Relaxed structures: Cmcm ScSi(001) on Fm-3m CaO(100)

5 cells of ScSi(001) on 8 of CaO(100), with [010] along [010]; the film is strained by −3.0% and −3.8% in the plane and +2.5% along its normal. The learned potential PET-MAD placed the film on the substrate, for up to three pairs of terminations. DFT then relaxed up to 6 Å on each side of the interface, with the rest of the substrate held and the rest of the film rigid, and the same atoms of each slab alone.

The interface (64 Ca, 64 O, 35 Sc and 35 Si atoms), relaxed in r2SCAN+rVV10:
198
Lattice="-6.7783 6.7783 0 -3.3892 -10.1675 0 0 0 44.8" pbc="T T F"
Ca -5.083 -5.087 6.943
Ca -8.472 -1.698 6.943
Ca -5.083 -1.698 6.943
Ca -1.694 -1.697 6.943
Ca -8.472 1.692 6.943
Ca -5.083 1.692 6.943
Ca -1.694 1.692 6.943
Ca -5.083 5.081 6.943
O -3.39 -6.781 6.974
O -6.779 -3.392 6.974
O -3.39 -3.392 6.974
O -6.779 -0.003 6.974
O -3.39 -0.003 6.974
O -0.001 -0.003 6.974
O -6.779 3.386 6.974
O -3.39 3.386 6.974
Ca -3.389 -6.779 9.309
O -5.085 -5.084 9.319
O -1.695 -5.084 9.319
Ca -6.778 -3.39 9.309
Ca -3.389 -3.39 9.309
O -8.474 -1.695 9.319
O -5.085 -1.695 9.319
O -1.695 -1.695 9.319
Ca -6.778 -0.001 9.309
Ca -3.389 -0.001 9.309
O -5.085 1.694 9.319
O -1.695 1.694 9.319
Ca -6.778 3.388 9.309
Ca -3.389 3.388 9.309
O -5.085 5.084 9.319
Ca -6.778 6.777 9.309
O -3.389 -6.778 11.701
Ca -5.084 -5.084 11.701
Ca -1.695 -5.084 11.701
O -6.778 -3.389 11.701
O -3.389 -3.389 11.701
Ca -8.473 -1.695 11.701
Ca -5.084 -1.695 11.701
Ca -1.695 -1.695 11.701
O -6.778 0 11.701
O -3.389 0 11.701
O 0 0 11.701
Ca -5.084 1.695 11.701
Ca -1.695 1.695 11.701
O -6.778 3.389 11.701
O -3.389 3.389 11.701
Ca -5.084 5.084 11.701
Ca -3.389 -6.778 14.098
O -5.084 -5.084 14.098
O -1.695 -5.084 14.098
Ca -6.778 -3.389 14.098
Ca -3.389 -3.389 14.098
O -8.473 -1.695 14.098
O -5.084 -1.695 14.098
O -1.695 -1.695 14.098
Ca -6.778 0 14.098
Ca -3.389 0 14.098
Ca 0 0 14.098
O -5.084 1.695 14.098
O -1.695 1.695 14.098
Ca -6.778 3.389 14.098
Ca -3.389 3.389 14.098
O -5.084 5.084 14.098
O -3.389 -6.778 16.494
Ca -5.084 -5.084 16.494
Ca -1.695 -5.084 16.494
O -6.778 -3.389 16.494
O -3.389 -3.389 16.494
Ca -8.473 -1.695 16.494
Ca -5.084 -1.695 16.494
Ca -1.695 -1.695 16.494
O -6.778 0 16.494
O -3.389 0 16.494
O 0 0 16.494
Ca -5.084 1.695 16.494
Ca -1.695 1.695 16.494
O -6.778 3.389 16.494
O -3.389 3.389 16.494
Ca -5.084 5.084 16.494
Ca -3.389 -6.778 18.89
O -5.084 -5.084 18.89
O -1.695 -5.084 18.89
Ca -6.778 -3.389 18.89
Ca -3.389 -3.389 18.89
O -8.473 -1.695 18.89
O -5.084 -1.695 18.89
O -1.695 -1.695 18.89
Ca -6.778 0 18.89
Ca -3.389 0 18.89
Ca 0 0 18.89
O -5.084 1.695 18.89
O -1.695 1.695 18.89
Ca -6.778 3.389 18.89
Ca -3.389 3.389 18.89
O -5.084 5.084 18.89
Ca -5.084 -5.083 21.231
O -6.778 -6.764 21.297
O -3.408 -6.76 21.265
Ca -8.476 -5.068 21.286
Ca -1.695 -5.084 21.275
O -6.748 -3.42 21.277
O -3.404 -3.39 21.298
Ca -8.463 -1.705 21.277
Ca -5.099 -1.692 21.285
Ca -1.706 -1.713 21.259
O -6.748 0.047 21.286
O -3.385 -0.006 21.309
O -0.048 -0.03 21.286
Ca -5.066 1.706 21.259
Ca -1.694 1.694 21.276
O -6.772 3.385 21.309
O -5.08 -8.463 23.489
O -1.704 -5.088 23.489
O -8.451 -1.719 23.549
O -5.133 -1.63 23.493
O -5.148 5.131 23.494
Ca -3.412 -10.133 23.657
Ca -3.312 -6.856 23.741
Ca -6.715 -6.716 23.68
Ca -3.452 -3.453 23.681
Ca -6.815 0.022 23.656
Ca -3.394 -0.018 23.805
Ca -6.761 3.393 23.803
Ca -6.849 -3.319 23.853
O -1.786 -1.862 24.139
O -4.917 1.786 24.138
O -5.029 -5.138 24.16
Sc -2.092 -2.067 26.229
Sc -4.711 2.092 26.226
Sc -5.096 -5.072 26.259
Si -7.863 -5.225 26.433
Si -4.934 -2.296 26.432
Si -2.251 0.61 26.603
Si -7.381 2.263 26.607
Si -3.078 -7.072 26.723
Sc -9.697 -3.056 26.925
Sc -7.1 -0.465 26.925
Si -6.886 -6.051 28.419
Si -4.122 -3.282 28.42
Sc -6.931 -3.235 28.405
Sc -4.241 -0.469 28.424
Sc -6.306 4.248 28.427
Si -1.456 -0.595 28.492
Si -6.183 1.46 28.494
Sc -4.94 -7.904 28.585
Sc -2.259 -5.22 28.587
Si -8.892 -1.27 28.629
Si -7.941 -4.936 30.332
Si -5.227 -2.222 30.331
Sc -5.104 -5.054 30.355
Sc -9.843 -3.066 30.404
Sc -2.385 -2.363 30.383
Sc -7.093 -0.317 30.405
Si -2.537 0.483 30.395
Sc -4.406 2.393 30.386
Si -7.256 2.54 30.396
Si -3.212 -6.951 30.454
Sc -4.962 -7.921 32.267
Si -6.847 -6.015 32.265
Sc -2.25 -5.21 32.267
Si -4.136 -3.304 32.265
Sc -6.995 -3.176 32.267
Si -8.881 -1.271 32.265
Si -1.425 -0.593 32.265
Sc -4.284 -0.465 32.267
Si -6.17 1.441 32.265
Sc -6.317 4.28 32.267
Si -3.182 -6.984 34.113
Sc -5.071 -5.088 34.113
Si -7.927 -4.951 34.113
Sc -9.816 -3.054 34.113
Sc -2.36 -2.376 34.113
Si -5.216 -2.239 34.113
Sc -7.105 -0.343 34.113
Si -2.504 0.472 34.113
Sc -4.393 2.368 34.113
Si -7.249 2.505 34.113
Sc -4.951 -7.925 35.996
Si -6.852 -6.018 35.995
Sc -2.24 -5.214 35.996
Si -4.141 -3.307 35.995
Sc -6.985 -3.18 35.996
Si -8.886 -1.273 35.995
Si -1.429 -0.595 35.995
Sc -4.273 -0.469 35.996
Si -6.174 1.438 35.995
Sc -6.307 4.276 35.996
Sc -5.082 -5.078 37.833
Sc -9.827 -3.045 37.833
Sc -2.371 -2.367 37.833
Sc -7.116 -0.333 37.833
Sc -4.404 2.378 37.833
Si -3.078 -7.088 37.914
Si -7.823 -5.055 37.914
Si -5.112 -2.343 37.914
Si -2.4 0.368 37.914
Si -7.145 2.402 37.914

The strained slab of Cmcm ScSi(001) alone (35 Sc and 35 Si atoms), relaxed in r2SCAN+rVV10:
70
Lattice="-6.7783 6.7783 0 -3.3892 -10.1675 0 0 0 25.6" pbc="T T F"
Si -3.083 -7.075 7.102
Si -7.828 -5.042 7.102
Si -5.117 -2.331 7.102
Si -2.406 0.381 7.102
Si -7.151 2.414 7.102
Sc -5.093 -5.073 7.197
Sc -9.837 -3.04 7.197
Sc -2.381 -2.362 7.198
Sc -7.126 -0.328 7.197
Sc -4.415 2.383 7.198
Sc -4.956 -7.921 9.028
Si -6.877 -6.002 9.024
Sc -2.244 -5.21 9.028
Si -4.166 -3.291 9.024
Sc -6.989 -3.177 9.028
Si -8.911 -1.258 9.024
Si -1.454 -0.58 9.024
Sc -4.278 -0.465 9.028
Si -6.199 1.454 9.024
Sc -6.311 4.28 9.028
Si -3.214 -6.952 10.931
Sc -5.098 -5.064 10.919
Si -7.959 -4.918 10.931
Sc -9.843 -3.03 10.919
Sc -2.387 -2.353 10.919
Si -5.247 -2.207 10.931
Sc -7.132 -0.319 10.919
Si -2.536 0.504 10.931
Sc -4.421 2.392 10.919
Si -7.281 2.538 10.931
Sc -4.974 -7.911 12.803
Si -6.859 -6.005 12.801
Sc -2.262 -5.2 12.803
Si -4.148 -3.294 12.801
Sc -7.007 -3.166 12.803
Si -8.893 -1.261 12.801
Si -1.437 -0.583 12.801
Sc -4.296 -0.455 12.803
Si -6.182 1.451 12.801
Sc -6.329 4.29 12.803
Si -3.194 -6.974 14.65
Sc -5.083 -5.078 14.649
Si -7.939 -4.941 14.65
Sc -9.828 -3.044 14.649
Sc -2.372 -2.366 14.649
Si -5.228 -2.229 14.65
Sc -7.117 -0.333 14.649
Si -2.517 0.482 14.65
Sc -4.405 2.379 14.649
Si -7.261 2.516 14.65
Sc -4.963 -7.915 16.532
Si -6.864 -6.008 16.531
Sc -2.252 -5.204 16.532
Si -4.153 -3.296 16.531
Sc -6.997 -3.17 16.532
Si -8.898 -1.263 16.531
Si -1.442 -0.585 16.531
Sc -4.285 -0.459 16.532
Si -6.186 1.448 16.531
Sc -6.319 4.286 16.532
Sc -5.094 -5.068 18.369
Sc -9.839 -3.035 18.369
Sc -2.383 -2.357 18.369
Sc -7.128 -0.323 18.369
Sc -4.417 2.388 18.369
Si -3.09 -7.078 18.451
Si -7.835 -5.044 18.451
Si -5.124 -2.333 18.451
Si -2.412 0.378 18.451
Si -7.157 2.412 18.451
